Relaxed structures from a DFT study of C on O's site next to C on O's site in HfO2 (P21/c); at a 3-fold site of O

They can include metastable forms, forms that only their symmetry keeps from distorting, and reference structures, such as a clean host or a free molecule. Many lattices were held, and may come from another functional. Learned potentials proposed many of the starting structures, and made any amorphous part.

A supercell with the defect (2 C, 32 Hf and 62 O atoms, charge +1, net moment 1 μB), relaxed in r2SCAN:
96
Lattice="1.7293 0 -10.4475 9.3624 0 5.2101 -5.1136 -10.3633 0.0068" pbc="T T T"
Hf 0.357 -2.424 -9.376
Hf -2.775 -10.207 -8.884
O -0.794 -6.154 -8.626
O 1.129 -8.952 -7.885
O 1.043 -3.853 -7.944
O 1.59 -6.471 -7.731
O 1.516 -1.364 -7.707
O -1.825 -9.538 -7.033
O 3.364 -4.328 -7.013
Hf 5.1 -5.386 -6.764
Hf -0.021 -5.415 -6.749
Hf 5.081 -0.122 -6.732
Hf 2.216 -7.965 -6.299
Hf 2.193 -2.818 -6.3
Hf 7.259 -2.806 -6.337
O 3.948 -6.909 -6.051
O 3.934 -1.716 -6.13
O -1.201 -6.918 -6.022
O 0.611 -9.108 -5.331
O 5.771 -9.088 -5.298
O 0.618 -3.94 -5.325
O 5.717 -3.94 -5.342
O 6.26 -6.472 -5.109
O 1.114 -6.442 -5.114
O 1.106 -1.265 -5.109
O 6.218 -1.243 -5.135
O -2.189 -8.629 -4.412
O 2.922 -8.616 -4.402
O 8.017 -3.48 -4.438
O 2.921 -3.425 -4.401
Hf 4.656 -2.362 -4.15
Hf -0.464 -7.554 -4.125
Hf 4.633 -7.517 -4.13
Hf -0.461 -2.39 -4.135
Hf -3.351 -10.152 -3.698
Hf 1.759 -10.155 -3.698
Hf 1.74 -4.96 -3.693
Hf 6.867 -4.991 -3.699
O 3.507 -0.83 -3.46
O -1.646 -6.063 -3.391
O 3.482 -6.007 -3.437
O 8.621 -0.849 -3.447
O 0.198 -9.027 -2.731
O 5.212 -8.987 -2.69
O 0.169 -3.848 -2.711
O 5.301 -3.843 -2.735
O 0.674 -6.514 -2.506
O 5.783 -6.509 -2.506
O 0.681 -1.338 -2.501
O 5.798 -1.333 -2.524
O -2.596 -9.472 -1.831
O 2.484 -9.532 -1.788
O 2.456 -4.361 -1.763
O 7.625 -4.331 -1.829
Hf -0.904 -5.404 -1.518
Hf 4.218 -5.384 -1.525
Hf 4.231 -0.202 -1.515
Hf 9.303 -0.228 -1.496
Hf 1.359 -7.982 -1.11
Hf 6.424 -7.978 -1.075
Hf 1.32 -2.8 -1.098
Hf 6.438 -2.812 -1.115
O 3.112 -1.824 -0.935
O 3.092 -6.934 -0.831
O 8.169 -1.757 -0.829
O -2.084 -6.935 -0.743
O -0.137 -9.082 -0.134
O 4.862 -9.114 -0.092
O -0.243 -3.938 -0.103
O 4.855 -3.904 -0.113
O 0.283 -6.418 0.101
O 5.37 -6.42 0.106
O 0.17 -1.278 0.096
O 5.429 -1.261 0.075
C -2.595 -9.367 0.806
O 2.084 -8.615 0.838
O 7.184 -3.474 0.789
O 2.027 -3.308 0.872
Hf 3.825 -2.343 1.013
Hf 3.798 -7.555 1.084
Hf -1.202 -7.518 1.084
C 2.837 -0.215 1.147
Hf 0.892 -10.133 1.517
Hf 6.009 -4.956 1.52
Hf 0.918 -4.925 1.528
O 2.659 -5.984 1.76
O 7.719 -0.874 1.79
O 4.434 -9.033 2.519
O 4.446 -3.829 2.481
O 4.939 -6.54 2.725
O 4.804 -1.31 2.695
O 1.644 -9.512 3.442
O 6.731 -4.331 3.427
Hf 8.451 -0.236 3.674
Hf 5.562 -7.994 4.098
O 7.257 -1.749 4.376

A supercell with the defect (2 C, 32 Hf and 62 O atoms, charge +1, net moment 1 μB), relaxed in HSE06:
96
Lattice="1.7293 0 -10.4475 9.3624 0 5.2101 -5.1136 -10.3633 0.0068" pbc="T T T"
Hf -2.771 -10.207 -8.886
O -0.8 -6.164 -8.61
O 1.053 -3.851 -7.951
O 1.141 -8.953 -7.891
O 1.578 -6.469 -7.723
O 1.511 -1.357 -7.701
O -1.816 -9.524 -7.043
O 3.373 -4.312 -7.028
Hf 5.093 -5.386 -6.765
Hf -0.025 -5.414 -6.748
Hf 5.077 -0.119 -6.73
Hf 2.22 -7.967 -6.299
Hf 2.197 -2.816 -6.3
Hf 7.262 -2.808 -6.339
O 3.926 -1.702 -6.117
O -1.212 -6.899 -6.003
O 3.937 -6.892 -6.033
O 5.727 -3.938 -5.352
O 0.62 -9.107 -5.339
O 5.786 -9.087 -5.302
O 0.63 -3.938 -5.332
O 6.249 -6.473 -5.102
O 1.104 -6.445 -5.107
O 1.095 -1.265 -5.101
O 6.207 -1.244 -5.127
O 8.029 -3.498 -4.459
O -2.18 -8.643 -4.426
O 2.933 -8.634 -4.421
O 2.93 -3.438 -4.417
Hf 4.652 -2.36 -4.151
Hf 9.714 -2.424 -4.167
Hf -0.468 -7.553 -4.123
Hf 4.63 -7.517 -4.13
Hf -0.465 -2.39 -4.136
Hf -3.348 -10.15 -3.697
Hf 1.762 -10.156 -3.697
Hf 1.744 -4.96 -3.693
Hf 6.872 -4.991 -3.7
O -1.657 -6.08 -3.372
O 3.472 -6.025 -3.421
O 8.608 -0.869 -3.427
O 3.498 -0.843 -3.446
O 0.208 -9.028 -2.737
O 5.22 -8.989 -2.697
O 0.179 -3.852 -2.719
O 5.313 -3.844 -2.744
O 0.663 -6.512 -2.498
O 5.774 -6.507 -2.499
O 0.67 -1.338 -2.493
O 5.787 -1.331 -2.518
O -2.59 -9.46 -1.84
O 2.496 -9.515 -1.805
O 2.466 -4.347 -1.781
O 7.636 -4.315 -1.849
Hf -0.908 -5.405 -1.517
Hf 4.215 -5.386 -1.526
Hf 4.224 -0.203 -1.514
Hf 9.3 -0.228 -1.496
Hf 1.362 -7.985 -1.108
Hf 6.429 -7.98 -1.073
Hf 1.325 -2.803 -1.098
Hf 6.443 -2.811 -1.117
O 3.107 -1.816 -0.924
O 3.08 -6.917 -0.813
O 8.159 -1.739 -0.811
O -2.093 -6.925 -0.727
O -0.131 -9.083 -0.137
O 4.873 -9.112 -0.098
O -0.233 -3.937 -0.11
O 4.867 -3.902 -0.123
O 0.271 -6.42 0.11
O 5.359 -6.422 0.114
O 0.157 -1.279 0.103
O 5.422 -1.265 0.08
C -2.589 -9.374 0.809
O 2.095 -8.635 0.818
O 7.195 -3.492 0.769
O 2.038 -3.324 0.856
Hf 3.827 -2.346 1.008
Hf 3.793 -7.554 1.083
Hf -1.206 -7.515 1.087
C 2.837 -0.219 1.148
Hf 0.896 -10.132 1.516
Hf 6.016 -4.956 1.519
Hf 0.92 -4.923 1.53
O 2.646 -6.003 1.779
O 7.707 -0.892 1.808
O 4.444 -9.034 2.512
O 4.458 -3.834 2.471
O 4.928 -6.54 2.734
O 4.789 -1.312 2.7
O 1.657 -9.495 3.423
O 6.743 -4.315 3.409
Hf 8.446 -0.238 3.673
Hf 5.563 -7.992 4.095
O 7.243 -1.732 4.394

A supercell with the defect (2 C, 32 Hf and 62 O atoms, charge +1, net moment 1 μB), relaxed in PBEsol:
96
Lattice="1.7293 0 -10.4475 9.3624 0 5.2101 -5.1136 -10.3633 0.0068" pbc="T T T"
Hf 0.36 -2.419 -9.375
Hf -2.774 -10.204 -8.885
O -0.797 -6.152 -8.624
O 1.121 -8.953 -7.887
O 1.045 -3.851 -7.941
O 1.588 -6.473 -7.731
O 1.519 -1.363 -7.71
O -1.818 -9.536 -7.049
O 3.37 -4.325 -7.015
Hf 5.105 -5.393 -6.762
Hf -0.019 -5.419 -6.748
Hf 5.085 -0.127 -6.734
Hf 2.212 -7.97 -6.299
Hf 2.193 -2.823 -6.299
Hf 7.258 -2.811 -6.337
O 3.929 -1.71 -6.121
O -1.203 -6.918 -6.021
O 3.942 -6.906 -6.047
O 0.611 -9.11 -5.33
O 5.766 -9.09 -5.295
O 0.619 -3.94 -5.323
O 5.719 -3.94 -5.339
O 6.257 -6.47 -5.109
O 1.112 -6.442 -5.115
O 1.105 -1.264 -5.111
O 6.217 -1.241 -5.137
O -2.184 -8.635 -4.418
O 2.923 -8.617 -4.404
O 8.021 -3.48 -4.44
O 2.924 -3.427 -4.404
Hf -0.463 -7.549 -4.124
Hf 4.634 -7.512 -4.13
Hf -0.46 -2.385 -4.135
Hf 4.658 -2.356 -4.15
Hf 1.756 -10.15 -3.698
Hf -3.355 -10.148 -3.699
Hf 1.738 -4.955 -3.693
Hf 6.864 -4.985 -3.699
O 3.502 -0.834 -3.451
O -1.65 -6.064 -3.389
O 3.478 -6.008 -3.432
O 8.62 -0.849 -3.444
O 0.198 -9.026 -2.729
O 5.214 -8.987 -2.691
O 0.169 -3.848 -2.709
O 5.302 -3.841 -2.733
O 0.672 -6.514 -2.506
O 5.782 -6.51 -2.506
O 0.678 -1.339 -2.503
O 5.796 -1.333 -2.525
O -2.592 -9.471 -1.834
O 2.488 -9.531 -1.791
O 2.46 -4.356 -1.767
O 7.628 -4.33 -1.831
Hf -0.903 -5.408 -1.517
Hf 4.221 -5.388 -1.523
Hf 4.232 -0.207 -1.511
Hf 9.305 -0.233 -1.497
Hf 1.358 -7.987 -1.109
Hf 6.423 -7.984 -1.077
Hf 1.316 -2.805 -1.098
Hf 6.435 -2.817 -1.115
O 3.104 -1.818 -0.926
O 3.088 -6.931 -0.825
O 8.166 -1.757 -0.827
O -2.087 -6.928 -0.741
O -0.142 -9.08 -0.131
O 4.863 -9.115 -0.092
O -0.244 -3.938 -0.101
O 4.854 -3.904 -0.11
O 0.283 -6.416 0.1
O 5.37 -6.42 0.105
O 0.174 -1.277 0.094
O 5.433 -1.262 0.071
C -2.6 -9.359 0.773
O 2.085 -8.618 0.834
O 7.186 -3.476 0.786
O 2.029 -3.312 0.869
Hf 3.824 -2.335 1.015
Hf 3.8 -7.551 1.087
Hf -1.203 -7.51 1.082
C 2.853 -0.202 1.135
Hf 0.885 -10.129 1.515
Hf 6.005 -4.952 1.52
Hf 0.917 -4.92 1.529
O 2.656 -5.988 1.766
O 7.714 -0.875 1.792
O 4.435 -9.034 2.521
O 4.445 -3.828 2.483
O 4.94 -6.542 2.726
O 4.803 -1.312 2.695
O 1.643 -9.51 3.437
O 6.734 -4.328 3.424
Hf 8.45 -0.239 3.673
Hf 5.564 -8.004 4.107
O 7.255 -1.747 4.38

A supercell with the defect (2 C, 32 Hf and 62 O atoms, charge +1, net moment 1 μB), relaxed in RPBE:
96
Lattice="1.7293 0 -10.4475 9.3624 0 5.2101 -5.1136 -10.3633 0.0068" pbc="T T T"
Hf 0.363 -2.424 -9.376
Hf -2.771 -10.207 -8.882
O -0.788 -6.142 -8.65
O 1.106 -8.95 -7.881
O 1.027 -3.856 -7.936
O 1.606 -6.476 -7.742
O 1.529 -1.377 -7.716
O -1.835 -9.557 -7.022
O 3.347 -4.365 -6.981
Hf 5.109 -5.39 -6.763
Hf -0.017 -5.418 -6.75
Hf 5.081 -0.125 -6.74
Hf 2.211 -7.965 -6.299
Hf 2.192 -2.823 -6.3
Hf 7.256 -2.803 -6.335
O 3.951 -1.746 -6.162
O -1.18 -6.952 -6.053
O 3.971 -6.946 -6.086
O 0.597 -9.113 -5.323
O 5.752 -9.09 -5.288
O 0.603 -3.945 -5.315
O 5.704 -3.948 -5.33
O 6.276 -6.473 -5.112
O 1.127 -6.437 -5.123
O 1.122 -1.263 -5.12
O 6.231 -1.24 -5.145
O -2.208 -8.601 -4.388
O 2.896 -8.579 -4.367
O 2.901 -3.396 -4.371
O 7.996 -3.446 -4.401
Hf 4.66 -2.363 -4.151
Hf -0.462 -7.554 -4.127
Hf 4.633 -7.515 -4.13
Hf -0.457 -2.387 -4.136
Hf -3.354 -10.154 -3.7
Hf 1.756 -10.155 -3.7
Hf 1.736 -4.958 -3.69
Hf 6.862 -4.991 -3.696
O 3.502 -5.97 -3.468
O 3.528 -0.804 -3.49
O 8.648 -0.81 -3.484
O -1.627 -6.029 -3.423
O 0.186 -9.024 -2.723
O 5.202 -8.984 -2.682
O 0.155 -3.841 -2.7
O 5.285 -3.839 -2.723
O 0.687 -6.517 -2.515
O 5.793 -6.514 -2.512
O 0.696 -1.339 -2.51
O 5.813 -1.339 -2.533
O 2.462 -9.568 -1.755
O -2.605 -9.495 -1.816
O 7.603 -4.365 -1.795
O 2.433 -4.39 -1.724
Hf -0.902 -5.401 -1.52
Hf 4.22 -5.38 -1.521
Hf 4.239 -0.201 -1.516
Hf 9.306 -0.231 -1.498
Hf 1.361 -7.98 -1.111
Hf 6.42 -7.977 -1.075
Hf 1.315 -2.795 -1.094
Hf 6.433 -2.815 -1.111
O 3.123 -1.839 -0.953
O 3.12 -6.971 -0.864
O 8.191 -1.793 -0.865
O -2.068 -6.951 -0.77
O -0.147 -9.081 -0.131
O 4.848 -9.12 -0.084
O -0.256 -3.94 -0.094
O 4.836 -3.905 -0.098
O 0.299 -6.412 0.09
O 5.385 -6.413 0.098
O 0.187 -1.272 0.084
O 5.442 -1.255 0.068
C -2.607 -9.351 0.786
O 7.162 -3.439 0.824
O 2.059 -8.574 0.876
O 1.999 -3.263 0.913
Hf 3.814 -2.332 1.022
Hf 3.804 -7.555 1.087
Hf -1.199 -7.517 1.075
C 2.845 -0.201 1.136
Hf 0.885 -10.133 1.517
Hf 6.001 -4.953 1.524
Hf 0.921 -4.925 1.527
O 2.688 -5.944 1.722
O 7.742 -0.836 1.755
O 4.42 -9.031 2.53
O 4.428 -3.819 2.493
O 4.956 -6.545 2.719
O 4.819 -1.308 2.686
O 1.613 -9.549 3.478
O 6.707 -4.361 3.461
Hf 8.452 -0.232 3.674
Hf 5.565 -8.005 4.112
O 7.281 -1.784 4.342
